Relaxed surfaces of SnRu4Sc3 (R3)

Miller indices refer to the conventional cell with roughly a = 7.3 Å, c = 8.9 Å. A slab's termination, or an adsorbate's site, needn't be the most stable one. Unless it was free, the lattice is the bulk crystal's, which may come from another functional.

A (11-23) slab (20 Ru, 15 Sc and 5 Sn atoms), relaxed in r2SCAN with the first 8 atoms held:
40
Lattice="5.1212 0 0 0.0138 11.439 0 0 0 24.8012" pbc="T T F"
Sc 1.737 10.249 12.035
Ru 0.793 4.392 12.062
Ru 1.85 1.527 12.229
Sn 0.793 7.214 12.286
Sc 3.397 5.379 12.42
Ru 4.325 11.077 12.437
Sc 4.327 2.316 12.748
Ru 3.291 8.163 12.766
Sc 1.487 1.064 7.427
Sc 4.488 4.701 7.574
Sc 3.101 7.941 7.595
Sn 0.649 9.649 7.575
Ru 1.967 3.471 7.907
Ru 4.211 2.323 8.097
Ru 0.325 7.049 8.081
Ru 3.246 10.5 8.244
Sc 1.801 5.653 9.63
Ru 0.822 11.293 9.755
Ru 1.923 8.529 9.958
Sc 3.375 0.761 10.139
Sn 0.804 2.623 10.099
Ru 4.319 6.313 10.135
Ru 3.385 3.686 10.275
Sc 4.38 9.128 10.345
Sn 0.919 0.342 14.433
Sc 1.711 3.471 14.485
Ru 1.957 6.278 14.535
Ru 1.024 8.939 14.49
Sc 3.561 9.951 14.739
Ru 4.255 4.004 14.861
Sc 4.517 6.931 15.052
Ru 3.346 1.393 15.325
Ru 0.582 1.978 16.434
Ru 1.812 10.56 16.596
Ru 3.111 5.397 16.667
Ru 4.513 8.858 16.845
Sc 1.91 7.925 16.985
Sn 0.565 4.736 17.171
Sc 3.05 2.865 17.358
Sc 4.477 11.298 17.432

A (11-20) slab (24 Ru, 18 Sc and 6 Sn atoms), relaxed in r2SCAN with the first 18 atoms held:
48
Lattice="7.2522 0 0 -0.0389 10.2424 0 0 0 25.7491" pbc="T T F"
Sc 5.455 3.391 11.066
Sc 5.435 8.512 11.066
Sc 3.626 0.794 11.583
Sc 3.606 5.915 11.583
Sc 0.657 1.726 12.19
Ru 2.874 3.269 12.167
Sc 0.637 6.848 12.19
Ru 2.855 8.39 12.167
Ru -0.006 4.328 13.014
Ru -0.026 9.449 13.014
Ru 5.492 1.838 13.276
Ru 5.473 6.959 13.276
Ru 2.482 0.806 14.024
Sn 4.727 4.332 14.024
Ru 2.463 5.927 14.024
Sn 4.707 9.454 14.024
Sc 1.829 3.391 14.683
Sc 1.809 8.512 14.683
Sc 1.729 9.245 7.834
Sc 0.179 6.186 7.95
Sc 0.398 2.261 8.13
Sc 4.315 1.606 8.333
Sc 4.186 6.808 8.449
Ru 5.923 3.892 8.663
Ru 6.48 8.593 8.777
Ru 3.558 4.36 9.408
Ru 3.658 9.392 9.367
Ru 1.845 7.098 9.618
Ru 2.151 1.785 9.774
Ru 6.197 0.917 9.883
Ru 6.087 6.056 10.156
Sn 1.059 4.364 10.345
Sn 1.077 9.54 10.558
Sc 7.229 0.613 15.227
Sc 7.227 5.777 15.267
Ru 6.661 3.101 15.568
Ru 6.683 8.262 15.646
Sc 4.199 1.811 15.839
Sc 4.221 6.973 15.988
Ru 2.989 4.597 16.604
Ru 2.96 9.761 16.661
Ru 1.688 6.969 16.808
Ru 1.613 1.841 16.908
Ru 5.257 4.259 16.983
Ru 5.267 9.643 16.968
Sn 0.706 4.393 17.905
Sn 0.648 9.336 17.917
Sc 6.506 1.8 18.041

A (2-1-13) slab (40 Ru, 30 Sc and 10 Sn atoms), relaxed in r2SCAN with the first 30 atoms held:
80
Lattice="10.2424 0 0 -0.0138 11.439 0 0 0 26.3636" pbc="T T F"
Sc 0.78 2.265 11.335
Sc 5.901 2.265 11.335
Sn 4.314 4.933 11.618
Sn 9.436 4.933 11.618
Ru 0.782 8.797 11.77
Ru 5.904 8.797 11.77
Ru 4.314 0.194 12.035
Ru 9.436 0.194 12.035
Ru 1.817 4.464 12.572
Ru 6.938 4.464 12.572
Ru 3.244 7.162 12.739
Ru 8.365 7.162 12.739
Sc 1.696 11.059 12.915
Sc 6.818 11.059 12.915
Sc 3.37 2.358 13.243
Sc 8.491 2.358 13.243
Sc 0.766 6.844 13.628
Sc 5.887 6.844 13.628
Sn 4.301 9.513 13.911
Sn 9.422 9.513 13.911
Ru 0.782 1.937 14.062
Ru 5.904 1.937 14.062
Ru 4.301 4.773 14.328
Ru 9.422 4.773 14.328
Ru 1.803 9.043 14.865
Ru 6.924 9.043 14.865
Ru 3.244 0.303 15.032
Ru 8.365 0.303 15.032
Sc 1.696 4.2 15.208
Sc 6.818 4.2 15.208
Sc 4.287 5.507 8.017
Ru 7.747 6.183 8.136
Ru 1.117 6.257 8.151
Sc 6.971 1.671 8.312
Sc 2.011 1.935 8.322
Ru 3.047 7.631 8.363
Ru 8.506 9.091 8.486
Sc 9.603 4.189 8.737
Ru 4.692 3.125 8.911
Sc 6.105 8.935 8.86
Sc 0.887 9.227 8.977
Ru 6.742 4.221 9.138
Sn 4.39 0.204 9.222
Sn 9.481 0.282 9.275
Ru 2.09 4.205 9.279
Ru 9.586 7.014 9.541
Ru 4.468 7.255 10.221
Ru 6.887 11.294 10.237
Ru 1.789 11.436 10.318
Ru 8.361 2.53 10.421
Ru 3.227 2.3 10.642
Sc 6.962 6.415 10.592
Sc 1.787 6.489 10.661
Sc 8.511 9.235 10.989
Sc 3.31 9.333 10.977
Sc 8.455 6.926 15.478
Sc 3.356 7.002 15.535
Sc 5.847 11.322 15.835
Sc 0.749 11.348 15.92
Sn 9.482 2.593 16.12
Sn 4.504 2.624 16.287
Ru 5.916 6.442 16.405
Ru 0.753 6.498 16.442
Ru 9.35 9.17 16.564
Ru 1.998 2.186 16.815
Ru 3.971 9.475 16.773
Ru 6.987 2.067 17.102
Ru 3.433 4.911 17.071
Ru 8.499 4.804 17.314
Sc 6.569 8.803 17.514
Sc 1.577 8.702 17.577
Sc 3.455 0.238 17.949
Sc 8.54 11.297 17.876
Ru 6.015 0.053 18.336
Sc 0.939 4.551 18.264
Sc 6.068 4.655 18.274
Sn 4.15 7.124 18.421
Sn 9.172 7.143 18.382
Ru 0.465 1.695 18.496
Ru 8.643 2.736 18.703
